Relaxed structures from a DFT study of gaseous BH2(iPr); name: isopropylborane

They can include metastable forms and fragments. An ion may have rearranged or come apart. Learned potentials proposed many of the starting structures.

The neutral form of BH2(iPr) (1 B, 3 C and 9 H atoms, singlet), relaxed in ωB97X-D3(BJ):
13
pbc="F F F"
B -0.305 -0.267 1.581
H -0.792 -1.306 1.942
H 0.077 0.508 2.417
C 0.757 1.175 -0.329
C -0.276 0.114 0.07
C -0.317 -1.061 -0.915
H 0.588 1.543 -1.355
H 1.777 0.755 -0.297
H 0.735 2.04 0.353
H -1.284 0.605 0.045
H 0.645 -1.601 -0.915
H -0.5 -0.72 -1.948
H -1.103 -1.785 -0.649

The cation of BH2(iPr) (1 B, 3 C and 9 H atoms, charge +1, doublet), relaxed in ωB97X-D3(BJ):
13
pbc="F F F"
B -0.012 0.186 1.397
H 0.56 -0.799 1.719
H -0.734 0.917 1.989
C 0.766 0.961 -0.08
C -0.517 0.142 -0.298
C -0.477 -1.183 -0.942
H 0.591 1.999 -0.4
H 1.628 0.473 -0.553
H 1.126 1.126 1.005
H -1.441 0.725 -0.383
H 0.45 -1.74 -0.75
H -0.58 -1.026 -2.04
H -1.36 -1.784 -0.664

The neutral form of BH(iPr) (1 B, 3 C and 8 H atoms, doublet), relaxed in ωB97X-D3(BJ):
12
pbc="F F F"
B 1.028 0.993 -1.086
H 0.842 2.14 -1.381
C -0.856 0.698 0.651
C 0.026 0.022 -0.415
C 0.592 -1.312 0.084
H -1.647 0.02 0.986
H -1.322 1.61 0.272
H -0.26 0.965 1.529
H -0.621 -0.187 -1.293
H 1.18 -1.811 -0.689
H 1.246 -1.15 0.946
H -0.21 -1.987 0.398

The cation of BH(iPr) (1 B, 3 C and 8 H atoms, charge +1, singlet), relaxed in ωB97X-D3(BJ):
12
pbc="F F F"
B 0.526 1.11 -0.667
H 1.144 2.096 -0.813
C -0.616 0.909 0.645
C -0.115 -0.17 -0.644
C 0.5 -1.445 -0.106
H -1.342 0.187 1.016
H -1.172 1.818 0.382
H 0.112 1.097 1.442
H -1 -0.289 -1.269
H 0.88 -2.009 -0.961
H 1.332 -1.25 0.571
H -0.249 -2.053 0.403

The anion of BH(iPr) (1 B, 3 C and 8 H atoms, charge -1, singlet), relaxed in ωB97X-D3(BJ):
12
pbc="F F F"
B 1.208 1.029 -0.973
H 0.601 2.051 -1.336
C -0.818 0.709 0.625
C 0.06 0.029 -0.439
C 0.55 -1.327 0.08
H -1.571 0.026 1.046
H -1.333 1.582 0.213
H -0.2 1.057 1.463
H -0.571 -0.154 -1.33
H 1.169 -1.822 -0.672
H 1.183 -1.181 0.964
H -0.279 -1.999 0.358
